Relaxed crystal structures

Pb4Ta6O19 (I23), relaxed in r2SCAN:
{"group": "I23", "cell": {"a": 9.493}, "sites": [["Ta", "12e", 0.1622, 0, 0.5], ["Pb", "8c", 0.146, 0.146, 0.146], ["O", "2a", 0, 0, 0], ["O", "12d", 0.3625, 0, 0], ["O", "24f", -0.0037, 0.3405, 0.2908]]}

TlTaO3 (C2/m), relaxed in r2SCAN:
{"group": "C2/m", "cell": {"a": 9.572, "b": 8.386, "c": 8.392, "beta": 97.54}, "sites": [["Ta", "4g", 0, 0.1962, 0], ["Ta", "4i", 0.263, 0, 0.1928], ["Tl", "4i", 0.7057, 0, 0.2451], ["Tl", "4h", 0, 0.254, 0.5], ["O", "4i", 0.1221, 0, 0.9525], ["O", "4i", 0.3544, 0, 0.3988], ["O", "8j", 0.1249, 0.1712, 0.2092], ["O", "8j", 0.3833, 0.1589, 0.0947]]}

TlTaO3 (P21/c), relaxed in r2SCAN:
{"group": "P2_1/c", "cell": {"a": 8.411, "b": 8.305, "c": 9.56, "beta": 97.22}, "sites": [["Tl", "4e", 0.0149, 0.2482, 0.0215], ["Tl", "4e", 0.2486, 0.005, 0.7903], ["Ta", "4e", 0.3088, 0.5093, 0.7361], ["Ta", "4e", 0.4846, 0.197, 0.5006], ["O", "4e", 0.1059, 0.5369, 0.6456], ["O", "4e", 0.2748, 0.1509, 0.3795], ["O", "4e", 0.3121, 0.6918, 0.8704], ["O", "4e", 0.3687, 0.1728, 0.1168], ["O", "4e", 0.4393, 0.6428, 0.6152], ["O", "4e", 0.4524, 0.5103, 0.1224]]}

Sn3Ta4O13 (R3m), relaxed in r2SCAN:
{"group": "R3m", "cell": {"a": 7.465, "c": 18.51}, "sites": [["Ta", "3a", 0, 0, 0], ["Ta", "9b", 0.8318, 0.1682, 0.1631], ["Sn", "9b", 0.1585, 0.8415, 0.3108], ["O", "3a", 0, 0, 0.3353], ["O", "9b", 0.1229, 0.8771, 0.1946], ["O", "9b", 0.8786, 0.1214, 0.0662], ["O", "9b", 0.8774, 0.1226, 0.819], ["O", "9b", 0.1297, 0.8703, 0.9429]]}

Sn3Ta4O13 (R3), relaxed in r2SCAN:
{"group": "R3", "cell": {"a": 7.467, "c": 18.515}, "sites": [["Ta", "3a", 0, 0, 0], ["Ta", "9b", 0.8311, 0.1674, 0.163], ["Sn", "9b", 0.1704, 0.8532, 0.3108], ["O", "3a", 0, 0, 0.3351], ["O", "9b", 0.1222, 0.8764, 0.1945], ["O", "9b", 0.8815, 0.1243, 0.0661], ["O", "9b", 0.877, 0.1221, 0.8188], ["O", "9b", 0.1369, 0.8784, 0.9426]]}

Pb2GeTa4O13 (P1), relaxed in r2SCAN:
{"group": "P1", "cell": {"a": 7.506, "b": 7.474, "c": 7.489, "alpha": 59.72, "beta": 60.01, "gamma": 59.74}, "sites": [["Ta", "1a", 0, 0, 0], ["Ta", "1a", 0.9913, 0.5007, 0.001], ["Ta", "1a", 0.4967, 0.0027, 0.9877], ["Ta", "1a", 0.9942, 0.9993, 0.5017], ["Ge", "1a", 0.4832, 0.0142, 0.4134], ["Pb", "1a", 0.0042, 0.48, 0.4878], ["Pb", "1a", 0.4807, 0.5021, 0.9756], ["O", "1a", 0.3608, 0.3191, 0.335], ["O", "1a", 0.3175, 0.9601, 0.3179], ["O", "1a", 0.9424, 0.3192, 0.3146], ["O", "1a", 0.3118, 0.3163, 0.9411], ["O", "1a", 0.9362, 0.3129, 0.9399], ["O", "1a", 0.3082, 0.9329, 0.9502], ["O", "1a", 0.9484, 0.9396, 0.3103], ["O", "1a", 0.6933, 0.0678, 0.6957], ["O", "1a", 0.0582, 0.6949, 0.6929], ["O", "1a", 0.6891, 0.6943, 0.0573], ["O", "1a", 0.0708, 0.6841, 0.0669], ["O", "1a", 0.6789, 0.0578, 0.0881], ["O", "1a", 0.0545, 0.0741, 0.6929]]}

Sn2GeTa4O13 (P1), relaxed in PBEsol:
{"group": "P1", "cell": {"a": 7.51, "b": 7.503, "c": 7.493, "alpha": 59.48, "beta": 59.47, "gamma": 59.48}, "sites": [["Ta", "1a", 0, 0, 0], ["Ta", "1a", 0.9923, 0.4998, 0.9953], ["Ta", "1a", 0.4976, -0.0034, 0.9908], ["Ta", "1a", 0.9939, 0.9965, 0.5001], ["Ge", "1a", 0.4806, 0.0163, 0.4148], ["Sn", "1a", 0.9978, 0.4543, 0.4842], ["Sn", "1a", 0.455, 0.4912, 0.9815], ["O", "1a", 0.3426, 0.3256, 0.327], ["O", "1a", 0.3178, 0.956, 0.3186], ["O", "1a", 0.9454, 0.3216, 0.3153], ["O", "1a", 0.3174, 0.3177, 0.9425], ["O", "1a", 0.9458, 0.3102, 0.9381], ["O", "1a", 0.3084, 0.9364, 0.9487], ["O", "1a", 0.9419, 0.9485, 0.3081], ["O", "1a", 0.694, 0.066, 0.6962], ["O", "1a", 0.0625, 0.6981, 0.6934], ["O", "1a", 0.6943, 0.696, 0.0608], ["O", "1a", 0.0812, 0.6833, 0.0604], ["O", "1a", 0.6789, 0.0598, 0.0877], ["O", "1a", 0.0521, 0.0856, 0.6865]]}

Pb2SnTa4O13 (Cm), relaxed in PBEsol:
{"group": "Cm", "cell": {"a": 12.897, "b": 7.481, "c": 7.457, "beta": 125.06}, "sites": [["Ta", "2a", 0, 0, 0], ["Ta", "2a", 0.9978, 0, 0.4959], ["Ta", "4b", 0.2469, 0.2525, 0.4938], ["Sn", "2a", 0.4699, 0, 0.9366], ["Pb", "4b", 0.2412, 0.2465, 0.9733], ["O", "2a", 0.3527, 0, 0.0422], ["O", "2a", 0.3171, 0, 0.5845], ["O", "4b", 0.1296, 0.1852, 0.5752], ["O", "2a", 0.9383, 0, 0.189], ["O", "4b", 0.1286, 0.1823, 0.1935], ["O", "2a", 0.696, 0, 0.457], ["O", "4b", 0.3751, 0.3172, 0.4431], ["O", "2a", 0.0694, 0, 0.8228], ["O", "4b", 0.3807, 0.3041, 0.8257]]}

Pb2GeTa4O13 (P21), relaxed in r2SCAN:
{"group": "P2_1", "cell": {"a": 7.46, "b": 10.575, "c": 7.492, "beta": 89.83}, "sites": [["Ta", "2a", -0.0013, 0.6176, 0.7495], ["Ta", "2a", 0.4976, 0.625, 0.7451], ["Ta", "2a", 0.2396, 0.8645, 0.006], ["Ta", "2a", 0.2416, 0.8703, 0.4984], ["Ge", "2a", 0.459, 0.0712, 0.7917], ["Pb", "2a", 0.725, 0.8716, 0.508], ["Pb", "2a", 0.7363, 0.8578, 0.0046], ["O", "2a", 0.6649, 0.9728, 0.7631], ["O", "2a", 0.7492, 0.6911, 0.7524], ["O", "2a", 0.438, 0.0049, 0.0461], ["O", "2a", 0.4437, 0.9947, 0.4297], ["O", "2a", 0.7461, 0.317, 0.7492], ["O", "2a", 0.0644, -0.0005, 0.4377], ["O", "2a", 0.0607, 0.9961, 0.0665], ["O", "2a", 0.2744, 0.9393, 0.7513], ["O", "2a", 0.2502, 0.561, 0.7513], ["O", "2a", 0.4371, 0.7487, 0.9375], ["O", "2a", 0.4422, 0.7509, 0.5657], ["O", "2a", 0.0563, 0.7523, 0.9315], ["O", "2a", 0.0642, 0.7526, 0.5718]]}
